Relaxed structures from a DFT study of interstitial N in SiO2 (P3221)

They can include metastable forms and reference structures, such as a clean host or a free molecule. Learned potentials proposed many of the starting structures, and made any amorphous part.

A periodic cell (NO96Si48, charge +1), relaxed in HSE06:
145
Lattice="-12.4556 4.3147 0 -2.4911 -12.9442 0 7.4733 4.3147 10.9336" pbc="T T T"
Si -1.21 -2.031 0.002
Si -8.672 2.218 0.021
O -11.889 -4.892 0.386
O -4.753 -10.431 0.698
O -2.278 -6.115 0.663
N -12.276 -5.963 0.736
O -4.77 -1.813 0.711
O -12.241 2.542 0.714
O -7.253 2.481 0.73
O -7.278 -6.103 0.763
O -9.733 -1.725 0.753
O -9.771 -6.896 1.015
O -12.229 -2.47 1.049
O -4.771 -6.806 1.118
O -7.262 -2.548 1.106
O -2.274 -2.508 1.115
O -9.758 1.788 1.131
O -4.746 1.806 1.128
O -2.309 -11.232 1.169
Si -1.201 -6.563 1.771
Si -8.663 -2.252 1.838
Si -3.701 -2.272 1.827
Si -11.189 2.033 1.825
Si -6.17 2.045 1.841
Si -3.753 -10.899 1.866
Si -6.179 -6.568 1.856
Si -11.025 -6.704 1.955
O -1.645 -7.972 2.435
O -11.675 -8.042 2.484
O -6.641 -7.947 2.549
O -9.191 -3.624 2.515
O -4.172 -3.645 2.525
O 0.765 -3.647 2.509
O -6.626 0.68 2.557
O -1.749 0.698 2.568
O -3.542 -9.723 2.935
O -1.096 -5.442 2.921
O -6.054 3.226 2.936
O -10.937 -5.53 3.013
O -6.051 -5.42 2.979
O -8.487 -1.132 2.982
O -3.586 -1.128 2.96
O 1.396 -1.149 2.975
Si -2.569 -8.618 3.599
Si -0.155 -4.343 3.636
Si -7.593 -8.636 3.656
Si -10.058 -4.32 3.675
Si -5.096 -4.316 3.664
Si -7.56 -0.013 3.674
Si -2.662 -0.03 3.683
Si -10.111 4.252 3.671
O -8.539 -7.509 4.327
O -3.479 -7.496 4.297
O -11.091 -3.283 4.329
O 1.466 1.11 4.322
O -1.081 -3.251 4.372
O -6.019 -3.205 4.377
O -8.505 1.094 4.365
O -3.596 1.064 4.404
O -1.612 -9.312 4.693
O 0.794 -5.058 4.725
O -9.105 -4.978 4.788
O -4.156 -5.006 4.779
O -6.627 -0.684 4.804
O -1.687 -0.721 4.764
O -9.137 3.606 4.768
O -4.193 3.602 4.782
Si -3.649 -6.378 5.448
Si 1.274 -6.417 5.434
Si 1.342 2.279 5.434
Si -8.637 -6.366 5.469
Si -6.147 -2.054 5.497
Si -1.181 -2.075 5.474
Si -8.636 2.246 5.482
Si -3.694 2.245 5.498
O -7.199 -6.118 6.141
O -9.719 -1.882 6.066
O 0.264 -1.813 6.137
O 2.767 2.532 6.135
O -2.241 -6.11 6.177
O -4.725 -1.793 6.207
O -7.217 2.528 6.188
O -2.25 2.511 6.159
O -4.721 -6.896 6.539
O 0.263 1.839 6.541
O 0.244 -6.848 6.595
O -7.219 -2.507 6.619
O -2.223 -2.499 6.631
O 2.755 -2.522 6.6
O -4.734 1.803 6.648
O -7.211 6.119 6.587
Si -6.135 -6.604 7.248
Si -8.684 -2.257 7.238
Si -1.18 -6.573 7.299
Si 1.317 -2.258 7.276
Si -3.647 -2.22 7.323
Si -6.167 2.076 7.326
Si -1.158 2.067 7.259
Si 3.812 2.069 7.278
O -1.672 -7.927 8.014
O 3.318 -7.904 8.017
O 0.845 -3.629 7.976
O -6.669 0.715 8.039
O -1.591 0.675 7.952
O 3.3 0.712 7.976
O -4.173 5.004 7.965
O -4.124 -3.572 8.061
O 3.811 -5.339 8.283
O -5.968 -5.44 8.357
O -1.044 -5.407 8.406
O 1.428 -1.092 8.385
O -3.53 -1.044 8.431
O -6.044 3.228 8.446
O -1.043 3.208 8.392
O 3.937 3.228 8.392
Si -7.711 0.028 9.049
Si 2.363 -8.609 9.111
Si -5.046 -4.367 9.1
Si -0.095 -4.307 9.093
Si 2.359 0.02 9.089
Si -2.551 0.064 9.086
Si -0.12 4.309 9.117
Si -5.105 4.356 9.11
O -3.431 1.241 9.75
O 1.411 -7.51 9.806
O -1.019 -3.17 9.771
O 3.845 -3.197 9.802
O 1.411 1.114 9.793
O -1.08 5.393 9.825
O -6.045 5.469 9.794
O -6.024 -3.306 9.855
O -4.14 -5.031 10.245
O 0.814 -4.988 10.238
O -6.863 -0.801 10.171
O -1.675 -0.661 10.242
O 3.286 -0.667 10.217
O 0.803 3.623 10.246
O -4.148 3.715 10.24
O 5.785 3.661 10.246
Si 1.284 -6.363 10.93
Si -6.428 -2.156 10.853
Si -1.166 -2.038 10.896
Si 3.754 -2.033 10.92
Si 1.283 2.249 10.932
Si -3.646 2.346 10.912

A periodic cell (NO96Si48, net moment 1 μB), relaxed in HSE06:
145
Lattice="-12.4556 4.3147 0 -2.4911 -12.9442 0 7.4733 4.3147 10.9336" pbc="T T T"
Si -6.194 -10.678 0.001
Si -6.191 -2.059 0.004
Si -1.2 -2.03 0.005
Si -8.681 2.246 0.005
O -11.729 -4.98 0.254
O -4.774 -10.421 0.719
N -12.269 -6.067 0.729
O -7.228 -6.11 0.709
O -2.265 -6.102 0.662
O -4.767 -1.799 0.711
O -9.716 -1.726 0.748
O -12.239 2.542 0.727
O -7.262 2.506 0.716
O -12.213 -2.436 1.05
O -2.33 -11.294 1.117
O -9.706 -6.846 1.107
O -4.743 -6.822 1.132
O -7.25 -2.543 1.121
O -2.274 -2.504 1.112
O -9.753 1.778 1.115
O -4.768 1.794 1.114
Si -3.726 -10.918 1.837
Si -6.171 -6.573 1.834
Si -1.181 -6.556 1.766
Si -8.663 -2.259 1.842
Si -3.699 -2.268 1.824
Si -11.171 2.045 1.829
Si -6.186 2.055 1.828
Si -11.094 -6.643 1.885
O -1.64 -7.945 2.448
O -11.609 -8.028 2.513
O -6.649 -7.942 2.537
O -9.181 -3.628 2.521
O -4.172 -3.643 2.516
O 0.789 -3.634 2.52
O -6.656 0.691 2.541
O -1.756 0.696 2.564
O -3.503 -9.744 2.914
O -1.085 -5.425 2.915
O -6.049 3.22 2.936
O -10.96 -5.523 3.029
O -6.049 -5.422 2.957
O -8.495 -1.134 2.986
O -3.586 -1.131 2.964
O 1.437 -1.137 2.969
Si -7.594 -8.632 3.648
Si -2.553 -8.63 3.588
Si -0.143 -4.335 3.634
Si -10.072 -4.336 3.661
Si -5.093 -4.327 3.65
Si -7.566 -0.013 3.67
Si -2.662 -0.026 3.681
Si -10.063 4.272 3.658
O -8.529 -7.518 4.345
O -3.485 -7.529 4.301
O -11.066 -3.264 4.337
O 1.482 1.1 4.332
O -6.012 -3.218 4.371
O -1.072 -3.239 4.361
O -8.503 1.084 4.384
O -3.602 1.061 4.405
O -1.597 -9.313 4.693
O 0.797 -5.046 4.733
O -9.107 -4.976 4.785
O -4.149 -5.027 4.754
O -6.612 -0.691 4.778
O -1.694 -0.718 4.768
O -9.13 3.6 4.785
O -4.182 3.601 4.765
Si -3.651 -6.398 5.437
Si 1.286 -6.406 5.44
Si 1.348 2.275 5.43
Si -8.639 -6.36 5.465
Si -6.144 -2.059 5.485
Si -1.188 -2.074 5.473
Si -8.645 2.239 5.498
Si -3.695 2.248 5.494
O -7.201 -6.108 6.139
O -9.721 -1.849 6.094
O 0.248 -1.807 6.15
O -2.245 -6.126 6.17
O -4.725 -1.799 6.196
O -7.235 2.51 6.225
O -2.254 2.51 6.161
O 2.764 2.529 6.154
O -4.728 -6.9 6.529
O 0.26 1.844 6.534
O 0.246 -6.838 6.594
O -7.225 -2.507 6.596
O -2.236 -2.526 6.613
O 2.731 -2.537 6.601
O -4.742 1.813 6.639
O -7.207 6.124 6.592
Si -6.138 -6.598 7.245
Si -1.179 -6.572 7.296
Si 1.303 -2.253 7.286
Si -8.674 -2.248 7.25
Si -3.651 -2.222 7.321
Si -6.164 2.063 7.348
Si -1.159 2.064 7.261
Si 3.817 2.07 7.286
O -1.656 -7.929 8.016
O 3.317 -7.905 8.008
O 0.817 -3.609 8.001
O -1.583 0.676 7.955
O 3.319 0.713 7.997
O -4.178 5.006 7.956
O -4.135 -3.569 8.06
O -6.639 0.699 8.064
O 3.847 -5.346 8.305
O -5.967 -5.442 8.352
O -1.057 -5.403 8.399
O 1.434 -1.077 8.381
O -3.51 -1.029 8.393
O -1.04 3.22 8.381
O 3.941 3.232 8.398
O -6.034 3.223 8.46
Si 2.373 -8.605 9.112
Si -5.089 -4.33 9.105
Si -0.124 -4.3 9.111
Si -7.668 0.007 9.094
Si 2.365 0.022 9.1
Si -2.548 0.058 9.099
Si -0.12 4.318 9.113
Si -5.091 4.354 9.115
O -3.396 1.282 9.715
O 1.421 -7.51 9.809
O -6.107 -3.283 9.791
O -1.06 -3.191 9.806
O 3.866 -3.192 9.797
O 1.422 1.124 9.797
O -1.07 5.422 9.805
O -6.033 5.467 9.801
O 0.799 -4.995 10.237
O -6.852 -0.791 10.231
O -1.617 -0.659 10.209
O 3.279 -0.674 10.231
O -4.123 3.726 10.239
O 5.79 3.656 10.243
O -4.182 -5.009 10.25
O 0.79 3.627 10.251
Si -6.323 -2.144 10.901
Si -1.176 -2.032 10.923
Si 3.77 -2.041 10.924
Si -3.632 2.342 10.906

A periodic cell (NO96Si48, charge -1), relaxed in HSE06:
145
Lattice="-12.4556 4.3147 0 -2.4911 -12.9442 0 7.4733 4.3147 10.9336" pbc="T T T"
Si -8.576 -6.392 0.017
Si -3.649 -6.416 0.038
Si -6.159 -2.057 0.016
Si -11.121 -1.908 0.043
N -11.979 -6.04 0.392
O -4.669 -10.499 0.669
O -2.205 -6.194 0.706
O -7.109 -6.149 0.658
O -4.735 -1.779 0.718
O -12.221 2.477 0.659
O -7.238 2.475 0.697
O -9.699 -1.642 0.766
O -2.126 -11.109 1.112
O -7.228 -2.479 1.145
O -2.251 -2.543 1.088
O -9.731 1.772 1.131
O -4.711 1.843 1.111
O -4.665 -6.88 1.199
O -9.551 -6.845 1.232
O -12.147 -2.36 1.21
Si -11.061 -6.536 1.736
Si -3.57 -10.874 1.795
Si -6.113 -6.583 1.84
Si -8.649 -2.189 1.849
Si -3.651 -2.228 1.821
Si -11.164 2.06 1.806
Si -6.144 2.071 1.811
Si -1.142 -6.542 1.87
O -11.721 -7.855 2.418
O -9.145 -3.555 2.538
O -6.59 0.705 2.541
O -6.624 -7.92 2.572
O -1.546 -7.905 2.636
O -4.143 -3.561 2.576
O 0.795 -3.581 2.571
O -1.547 0.735 2.573
O -3.49 -9.659 2.854
O -10.991 -5.412 2.903
O -6.007 -5.391 2.922
O 1.415 -1.056 2.876
O -3.469 -1.033 2.883
O -6.027 3.237 2.919
O -1.136 -5.336 2.951
O -8.485 -1.06 2.992
Si -10.088 -4.296 3.611
Si -2.552 0.053 3.64
Si -10.107 4.375 3.571
Si -7.588 -8.618 3.659
Si -2.571 -8.614 3.665
Si -5.097 -4.285 3.655
Si -0.16 -4.275 3.67
Si -7.532 0.04 3.669
O -8.548 -7.524 4.346
O -3.519 -7.49 4.328
O -11.067 -3.228 4.322
O -6.072 -3.207 4.349
O 1.396 1.102 4.346
O -3.515 1.156 4.305
O -1.067 -3.171 4.405
O -8.447 1.163 4.367
O -9.154 -4.985 4.739
O -9.142 3.671 4.664
O -1.782 -9.378 4.846
O -4.175 -4.985 4.777
O 0.764 -5.022 4.762
O -6.61 -0.666 4.784
O -1.696 -0.664 4.798
O -4.181 3.631 4.79
Si -8.716 -6.361 5.45
Si 1.245 -6.398 5.443
Si -8.674 2.341 5.444
Si -3.698 -6.362 5.465
Si -6.181 -2.055 5.476
Si -1.221 -2.018 5.527
Si -3.717 2.245 5.485
Si 1.16 2.174 5.535
O -9.784 -1.828 6.143
O -7.311 -6.119 6.199
O -2.304 -6.092 6.226
O -4.758 -1.844 6.175
O 0.199 -1.739 6.227
O -7.308 2.669 6.234
O 2.561 2.445 6.291
O -2.36 2.462 6.3
O -4.805 -6.864 6.521
O 2.678 -2.468 6.512
O -4.877 1.746 6.486
O -7.344 6.126 6.515
O 0.179 -6.883 6.551
O -7.28 -2.497 6.571
O -2.28 -2.507 6.632
O 0.071 1.627 6.587
Si -6.207 -6.61 7.267
Si -1.218 -6.603 7.306
Si -8.713 -2.263 7.263
Si -3.713 -2.268 7.335
Si 1.289 -2.24 7.297
Si 3.732 2.031 7.312
Si -6.228 2.077 7.283
Si -1.327 1.862 7.417
O -6.781 0.71 7.924
O -1.73 -7.968 7.984
O 3.285 -7.948 7.976
O -4.184 -3.677 7.982
O 0.813 -3.625 7.971
O -4.185 4.961 7.963
O -1.863 0.548 8.121
O 3.353 0.658 8.066
O -6.044 -5.48 8.398
O -1.004 -5.47 8.434
O 3.822 -5.403 8.362
O 3.913 3.2 8.409
O -3.689 -1.144 8.456
O 1.484 -1.137 8.454
O -1.04 3.092 8.453
O -5.991 3.152 8.463
Si 2.362 -8.641 9.103
Si -5.117 -4.364 9.101
Si -0.075 -4.341 9.117
Si -7.662 -0.01 9.062
Si -0.141 4.241 9.108
Si -5.106 4.325 9.125
Si 2.402 -0.033 9.173
Si -2.877 -0.104 9.438
O -3.434 1.433 9.734
O -6.092 5.456 9.727
O 1.421 -7.545 9.81
O -6.115 -3.304 9.787
O 3.888 -3.234 9.827
O -1.073 5.345 9.832
O -1.017 -3.29 9.876
O 1.464 1.073 9.868
O -6.709 -0.745 10.116
O -4.177 -5.069 10.211
O 0.922 -5.012 10.196
O -1.556 -0.748 10.203
O 0.853 3.61 10.215
O 5.791 3.634 10.231
O 3.329 -0.721 10.302
O -4.201 3.797 10.346
Si -6.106 -2.056 10.827
Si 1.357 -6.38 10.923
O -3.976 -0.472 10.874
Si 6.276 2.249 10.896
Si -1.195 6.521 10.929

A periodic cell (NO96Si48, charge +1), relaxed in DD-r2SCAN (41.7% exact exchange):
145
Lattice="-12.2604 4.2471 0 -2.4521 -12.7414 0 7.3562 4.2471 10.7833" pbc="T T T"
Si -6.076 -2.005 -0.001
Si -1.175 -1.975 0.002
Si -8.524 2.214 0.017
O -11.653 -4.832 0.385
O -2.191 -6.006 0.62
O -4.637 -10.262 0.653
O -7.098 -6.002 0.701
N -12.053 -5.891 0.724
O -4.643 -1.773 0.662
O -9.52 -1.691 0.698
O -11.998 2.509 0.664
O -7.094 2.455 0.677
O -9.558 -6.768 1.052
O -4.637 -6.704 1.148
O -7.092 -2.507 1.133
O -2.189 -2.464 1.139
O -11.985 -2.412 1.077
O -9.556 1.753 1.148
O -4.629 1.775 1.148
O -2.239 -11.075 1.173
Si -3.685 -10.752 1.836
Si -6.063 -6.484 1.828
Si -1.162 -6.47 1.75
Si -3.629 -2.254 1.802
Si -8.51 -2.236 1.812
Si -10.997 1.984 1.797
Si -6.065 1.995 1.812
Si -10.83 -6.623 1.952
O -11.486 -7.955 2.443
O -1.631 -7.877 2.369
O -9.067 -3.604 2.44
O 0.732 -3.622 2.438
O -6.563 -7.857 2.475
O -4.129 -3.625 2.451
O -6.555 0.633 2.482
O -1.752 0.647 2.494
O -3.499 -9.607 2.925
O -1.103 -5.387 2.924
O -5.987 3.14 2.931
O -10.794 -5.465 3.013
O -5.979 -5.37 2.972
O -8.383 -1.152 2.98
O -3.557 -1.15 2.962
O 1.357 -1.161 2.961
Si -2.549 -8.478 3.544
Si -7.504 -8.494 3.603
Si -0.178 -4.264 3.589
Si -9.923 -4.242 3.625
Si -5.041 -4.245 3.612
Si -7.472 -0.009 3.625
Si -2.652 -0.024 3.636
Si -9.976 4.188 3.628
O -8.438 -7.346 4.225
O -3.452 -7.338 4.193
O -10.93 -3.175 4.241
O 1.417 1.135 4.223
O -5.948 -3.112 4.281
O -1.088 -3.146 4.275
O -8.402 1.117 4.273
O -3.572 1.096 4.304
O -1.606 -9.117 4.666
O -4.11 -4.885 4.747
O 0.763 -4.921 4.704
O -1.685 -0.655 4.742
O -8.981 -4.853 4.756
O -6.546 -0.628 4.773
O -9.027 3.589 4.756
O -4.155 3.597 4.755
Si -3.577 -6.256 5.367
Si 1.273 -6.278 5.367
Si -8.49 -6.24 5.39
Si -6.039 -1.994 5.421
Si -1.15 -2.008 5.401
Si -8.493 2.231 5.416
Si -3.628 2.242 5.422
Si 1.332 2.27 5.359
O -7.04 -6.022 6.014
O -2.155 -6.015 6.049
O -9.52 -1.825 5.961
O 0.306 -1.772 6.02
O -2.172 2.485 6.033
O 2.769 2.491 6.017
O -4.606 -1.756 6.087
O -7.062 2.489 6.073
O -4.599 -6.791 6.48
O 0.291 -6.732 6.544
O 0.302 1.812 6.487
O -7.052 6.024 6.531
O -7.063 -2.466 6.562
O -2.141 -2.455 6.577
O 2.754 -2.491 6.557
O -4.615 1.779 6.593
Si -6.027 -6.528 7.142
Si -8.534 -2.243 7.144
Si -1.148 -6.492 7.197
Si -3.577 -2.206 7.224
Si 1.304 -2.243 7.182
Si -6.058 2.02 7.23
Si -1.131 2.02 7.156
Si 3.764 2.011 7.178
O 0.796 -3.61 7.831
O -1.599 0.632 7.801
O 3.23 0.653 7.829
O -4.136 4.88 7.809
O -1.662 -7.848 7.861
O 3.237 -7.832 7.857
O -4.078 -3.564 7.903
O -6.582 0.659 7.893
O 3.741 -5.314 8.235
O -5.901 -5.403 8.279
O -1.064 -5.362 8.329
O 1.378 -1.113 8.314
O -1.054 3.122 8.312
O 3.845 3.131 8.318
O -3.498 -1.069 8.359
O -5.976 3.137 8.372
Si -7.605 0.027 8.938
Si 2.298 -8.477 8.983
Si -4.999 -4.298 8.97
Si -0.13 -4.24 8.97
Si 2.297 0.021 8.967
Si -2.536 0.066 8.96
Si -0.143 4.246 8.989
Si -5.049 4.287 8.982
O 1.366 -7.354 9.634
O -1.038 -3.086 9.607
O 3.769 -3.102 9.635
O 1.369 1.145 9.62
O -3.403 1.254 9.588
O -5.972 5.421 9.625
O -1.083 5.364 9.642
O -5.969 -3.203 9.656
O -4.112 -4.9 10.149
O 0.774 -4.87 10.131
O -6.756 -0.731 10.093
O -1.654 -0.605 10.126
O 3.21 -0.612 10.119
O 0.764 3.613 10.144
O 5.675 3.644 10.137
O -4.093 3.701 10.124
Si -6.321 -2.105 10.709
Si -1.128 -1.977 10.745
Si 1.274 -6.242 10.778
Si 3.714 -1.974 10.775
Si -3.569 2.338 10.761

A periodic cell (NO96Si48, net moment 1 μB), relaxed in DD-r2SCAN (41.7% exact exchange):
145
Lattice="-12.2604 4.2471 0 -2.4521 -12.7414 0 7.3562 4.2471 10.7833" pbc="T T T"
Si -6.086 -10.487 0
Si -6.075 -1.998 0.005
Si -1.166 -1.973 0.006
Si -8.531 2.235 0.002
O -11.521 -4.872 0.283
O -2.181 -5.999 0.621
O -4.656 -10.251 0.67
N -12.044 -5.973 0.713
O -7.062 -6.014 0.659
O -4.64 -1.762 0.664
O -9.507 -1.695 0.696
O -11.996 2.51 0.678
O -7.1 2.474 0.666
O -2.256 -11.13 1.126
O -9.507 -6.723 1.125
O -7.081 -2.499 1.145
O -2.187 -2.463 1.139
O -11.97 -2.382 1.082
O -9.551 1.746 1.134
O -4.647 1.765 1.137
O -4.618 -6.717 1.157
Si -1.147 -6.467 1.748
Si -3.658 -10.77 1.808
Si -6.059 -6.492 1.808
Si -3.626 -2.252 1.801
Si -8.509 -2.243 1.817
Si -10.979 1.994 1.802
Si -6.078 2.003 1.803
Si -10.903 -6.561 1.872
O -1.63 -7.856 2.383
O -9.052 -3.609 2.449
O -4.128 -3.626 2.443
O 0.754 -3.612 2.448
O -11.427 -7.945 2.459
O -6.567 -7.857 2.466
O -6.577 0.641 2.469
O -1.761 0.644 2.486
O -3.466 -9.63 2.91
O -1.094 -5.374 2.918
O -5.983 3.134 2.933
O -10.805 -5.469 3.03
O -5.98 -5.373 2.952
O -8.388 -1.153 2.983
O -3.556 -1.156 2.967
O 1.397 -1.153 2.961
Si -2.537 -8.493 3.539
Si -7.504 -8.493 3.598
Si -9.934 -4.262 3.613
Si -5.039 -4.256 3.6
Si -0.165 -4.26 3.587
Si -7.476 -0.01 3.621
Si -2.65 -0.023 3.632
Si -9.926 4.208 3.613
O -8.424 -7.356 4.246
O -3.46 -7.372 4.203
O -10.91 -3.166 4.243
O 1.438 1.127 4.23
O -5.94 -3.124 4.276
O -1.078 -3.139 4.268
O -8.398 1.111 4.287
O -3.574 1.089 4.308
O -1.596 -9.121 4.67
O -4.104 -4.907 4.725
O 0.768 -4.917 4.708
O -1.686 -0.656 4.741
O -4.143 3.592 4.741
O -8.979 -4.85 4.756
O -6.532 -0.634 4.752
O -9.015 3.586 4.769
Si -3.579 -6.274 5.36
Si 1.285 -6.275 5.367
Si -8.489 -6.233 5.39
Si -6.033 -2 5.411
Si -1.153 -2.01 5.4
Si -8.497 2.227 5.429
Si -3.626 2.241 5.42
Si 1.341 2.263 5.356
O -7.039 -6.012 6.016
O -2.156 -6.028 6.041
O -9.518 -1.808 5.979
O 0.296 -1.769 6.03
O -2.171 2.483 6.033
O 2.767 2.491 6.036
O -4.602 -1.76 6.076
O -7.071 2.472 6.103
O -4.602 -6.789 6.48
O 0.295 -6.726 6.542
O -7.064 -2.467 6.545
O 0.301 1.809 6.481
O -7.046 6.031 6.538
O -2.15 -2.477 6.561
O 2.738 -2.501 6.556
O -4.617 1.785 6.588
Si -6.028 -6.518 7.146
Si -1.145 -6.489 7.192
Si -8.523 -2.236 7.154
Si -3.579 -2.208 7.222
Si 1.296 -2.238 7.19
Si -6.052 2.009 7.249
Si -1.13 2.013 7.157
Si 3.771 2.014 7.188
O -1.596 0.631 7.801
O 3.249 0.657 7.85
O -4.136 4.885 7.807
O -1.648 -7.847 7.863
O 3.24 -7.829 7.855
O -4.091 -3.561 7.899
O 0.776 -3.593 7.853
O -6.556 0.647 7.918
O 3.765 -5.312 8.243
O -5.905 -5.399 8.28
O -1.071 -5.357 8.32
O -3.481 -1.058 8.329
O 1.385 -1.099 8.31
O -1.045 3.13 8.302
O 3.851 3.138 8.324
O -5.963 3.136 8.383
Si 2.309 -8.471 8.987
Si -5.036 -4.261 8.977
Si -0.154 -4.231 8.985
Si -7.57 0.007 8.977
Si 2.305 0.023 8.977
Si -2.533 0.061 8.974
Si -5.034 4.287 8.988
Si -0.141 4.253 8.985
O 1.373 -7.351 9.637
O -6.032 -3.183 9.613
O -1.073 -3.101 9.636
O 3.785 -3.101 9.632
O 1.381 1.151 9.627
O -3.371 1.293 9.556
O -5.96 5.42 9.633
O -1.074 5.38 9.629
O -4.142 -4.887 10.146
O 0.76 -4.875 10.132
O -6.754 -0.73 10.139
O -1.593 -0.598 10.095
O 3.208 -0.62 10.132
O 0.76 3.615 10.146
O 5.678 3.64 10.138
O -4.072 3.71 10.127
Si -6.212 -2.089 10.755
Si -1.14 -1.971 10.769
Si 3.726 -1.984 10.778
Si -3.557 2.332 10.757

A periodic cell (NO96Si48, charge -1), relaxed in DD-r2SCAN (41.7% exact exchange):
145
Lattice="-12.2604 4.2471 0 -2.4521 -12.7414 0 7.3562 4.2471 10.7833" pbc="T T T"
Si -8.418 -6.26 0.006
Si -3.574 -6.291 0.034
Si -6.035 -1.999 0.008
Si -10.917 -1.851 0.027
N -11.774 -5.953 0.38
O -4.554 -10.33 0.621
O -6.946 -6.062 0.615
O -7.073 2.444 0.639
O -11.972 2.454 0.61
O -2.119 -6.091 0.651
O -4.598 -1.749 0.661
O -9.482 -1.611 0.705
O -2.062 -10.974 1.115
O -2.154 -2.501 1.109
O -9.523 1.739 1.133
O -4.59 1.794 1.121
O -4.538 -6.768 1.218
O -9.364 -6.72 1.225
O -7.052 -2.441 1.16
O -11.901 -2.304 1.213
Si -10.873 -6.458 1.714
Si -3.505 -10.74 1.764
Si -5.998 -6.509 1.814
Si -1.099 -6.459 1.831
Si -8.488 -2.179 1.813
Si -3.573 -2.225 1.791
Si -10.963 2.005 1.771
Si -6.032 2.009 1.775
O -11.523 -7.783 2.358
O -9.014 -3.545 2.447
O -6.527 -7.851 2.494
O -1.527 -7.828 2.546
O -4.097 -3.565 2.482
O 0.771 -3.57 2.483
O -6.514 0.646 2.457
O -1.56 0.669 2.492
O -3.444 -9.563 2.846
O -10.839 -5.364 2.893
O -5.94 -5.354 2.923
O -1.13 -5.297 2.94
O -3.445 -1.078 2.896
O 1.392 -1.085 2.871
O -5.951 3.138 2.907
O -8.373 -1.093 2.985
Si -9.947 -4.226 3.55
Si -9.956 4.302 3.522
Si -7.488 -8.491 3.601
Si -2.54 -8.485 3.601
Si -5.035 -4.225 3.597
Si -0.171 -4.208 3.608
Si -7.439 0.035 3.612
Si -2.542 0.041 3.592
O -8.43 -7.37 4.236
O -3.474 -7.341 4.218
O -10.903 -3.13 4.215
O -5.981 -3.115 4.249
O 1.356 1.123 4.235
O -3.489 1.166 4.212
O -1.064 -3.077 4.29
O -8.34 1.181 4.259
O -9.024 -4.866 4.698
O -4.12 -4.875 4.737
O 0.746 -4.895 4.727
O -6.521 -0.612 4.749
O -9.014 3.654 4.65
O -1.757 -9.19 4.806
O -1.684 -0.611 4.77
O -4.138 3.605 4.759
Si 1.26 -6.268 5.36
Si -8.55 -6.239 5.362
Si -3.61 -6.247 5.377
Si -6.054 -1.996 5.395
Si -1.177 -1.967 5.443
Si -3.639 2.226 5.409
Si 1.17 2.16 5.447
Si -8.514 2.319 5.37
O -7.125 -6.02 6.049
O -9.56 -1.794 6.008
O -4.618 -1.802 6.044
O -2.199 -6.002 6.085
O 0.257 -1.717 6.094
O 2.59 2.404 6.147
O -7.127 2.611 6.105
O -2.256 2.425 6.158
O -4.662 -6.766 6.464
O 0.25 -6.768 6.497
O -7.099 -2.459 6.518
O 2.7 -2.44 6.468
O 0.135 1.597 6.526
O -4.731 1.711 6.455
O -7.155 6.028 6.465
O -2.183 -2.482 6.568
Si -6.083 -6.531 7.151
Si -1.167 -6.521 7.195
Si -8.547 -2.252 7.156
Si -3.626 -2.254 7.224
Si 1.292 -2.231 7.195
Si -6.106 2.019 7.191
Si 3.704 1.972 7.203
Si -1.279 1.818 7.301
O -1.697 -7.884 7.829
O 3.223 -7.869 7.818
O -4.134 -3.657 7.82
O 0.787 -3.611 7.824
O -6.683 0.659 7.794
O -4.141 4.844 7.8
O 3.289 0.599 7.907
O -1.851 0.513 7.968
O -5.965 -5.436 8.305
O -1.011 -5.419 8.345
O 3.748 -5.362 8.28
O 3.837 3.106 8.326
O -3.631 -1.172 8.368
O 1.439 -1.159 8.37
O -1.032 3.016 8.362
O -5.924 3.074 8.383
Si -7.565 -0.013 8.945
Si 2.311 -8.507 8.968
Si -5.057 -4.295 8.959
Si -0.098 -4.271 8.986
Si 2.347 -0.033 9.039
Si -0.146 4.18 8.971
Si -5.04 4.26 8.99
Si -2.836 -0.093 9.301
O 1.386 -7.386 9.626
O -6.042 -3.211 9.596
O -3.396 1.432 9.569
O -1.066 5.309 9.639
O -6.003 5.406 9.564
O -1.025 -3.192 9.694
O 3.8 -3.144 9.656
O 1.429 1.101 9.682
O -6.631 -0.696 10.033
O -4.129 -4.944 10.095
O 0.88 -4.895 10.094
O -1.515 -0.676 10.086
O 0.828 3.6 10.106
O 5.688 3.617 10.118
O 3.263 -0.668 10.191
O -4.128 3.778 10.208
Si -6.009 -2.018 10.677
O -3.906 -0.458 10.73
Si 6.203 2.24 10.744
Si 1.349 -6.263 10.765
Si -1.155 6.446 10.763
